Relaxed surfaces of BaSrTa2O4N2 (Cmc21)

Miller indices refer to the conventional cell with roughly a = 4.0 Å, b = 33.9 Å, c = 4.1 Å. A slab's termination, or an adsorbate's site, needn't be the most stable one. Unless it was free, the lattice is the bulk crystal's, which may come from another functional.

A (010) slab (2 Ba, 4 N, 8 O, 2 Sr and 4 Ta atoms), relaxed in r2SCAN+rVV10:
20
Lattice="3.9821 0 0 0 4.1436 0 0 0 30.0707" pbc="T T F"
O 0 3.188 7.922
Ba 1.991 1.012 7.988
Ta 0 3.03 9.898
O 1.991 3.222 9.922
N 0 1.127 9.965
O 0 3.22 11.924
Sr 1.991 0.977 11.967
O 1.991 3.113 13.649
Ta 0 3.074 13.942
N 0 1.064 14.089
N 0 3.136 15.981
Ta 0 1.002 16.129
O 1.991 1.041 16.422
O 0 1.148 18.147
Sr 1.991 3.048 18.103
O 1.991 1.15 20.149
N 0 3.199 20.106
Ta 0 0.959 20.173
O 0 1.116 22.149
Ba 1.991 3.084 22.083

A (010) slab (4 Ba, 8 N, 16 O, 4 Sr and 8 Ta atoms), relaxed in r2SCAN+rVV10 with the first 22 atoms held:
40
Lattice="3.9821 0 0 0 4.1436 0 0 0 47.0071" pbc="T T F"
N 0 1.064 14.09
N 0 3.136 15.98
Ta 0 1.004 16.128
O 1.991 1.041 16.425
O 0 1.148 18.148
Sr 1.991 3.049 18.115
O 1.991 1.144 20.149
N 0 3.202 20.092
Ta 0 0.954 20.161
Ba 1.991 3.102 22.095
O 0 1.102 22.171
O 1.991 3.174 24.836
Ba 0 1.03 24.912
Ta 1.991 3.026 26.846
N 1.991 1.13 26.915
O 0 3.216 26.858
Sr 0 0.978 28.892
O 1.991 3.22 28.859
O 0 3.113 30.582
Ta 1.991 3.076 30.879
N 1.991 1.064 31.027
N 1.991 3.136 32.917
O 0 3.188 7.922
Ba 1.991 1.012 7.988
Ta 0 3.03 9.898
O 1.991 3.222 9.922
N 0 1.127 9.965
O 0 3.22 11.924
Sr 1.991 0.977 11.967
O 1.991 3.113 13.649
Ta 0 3.074 13.942
Ta 1.991 1.002 33.065
O 0 1.041 33.358
Sr 0 3.048 35.04
O 1.991 1.148 35.083
N 1.991 3.199 37.042
Ta 1.991 0.959 37.109
O 0 1.15 37.086
Ba 0 3.084 39.019
O 1.991 1.116 39.085
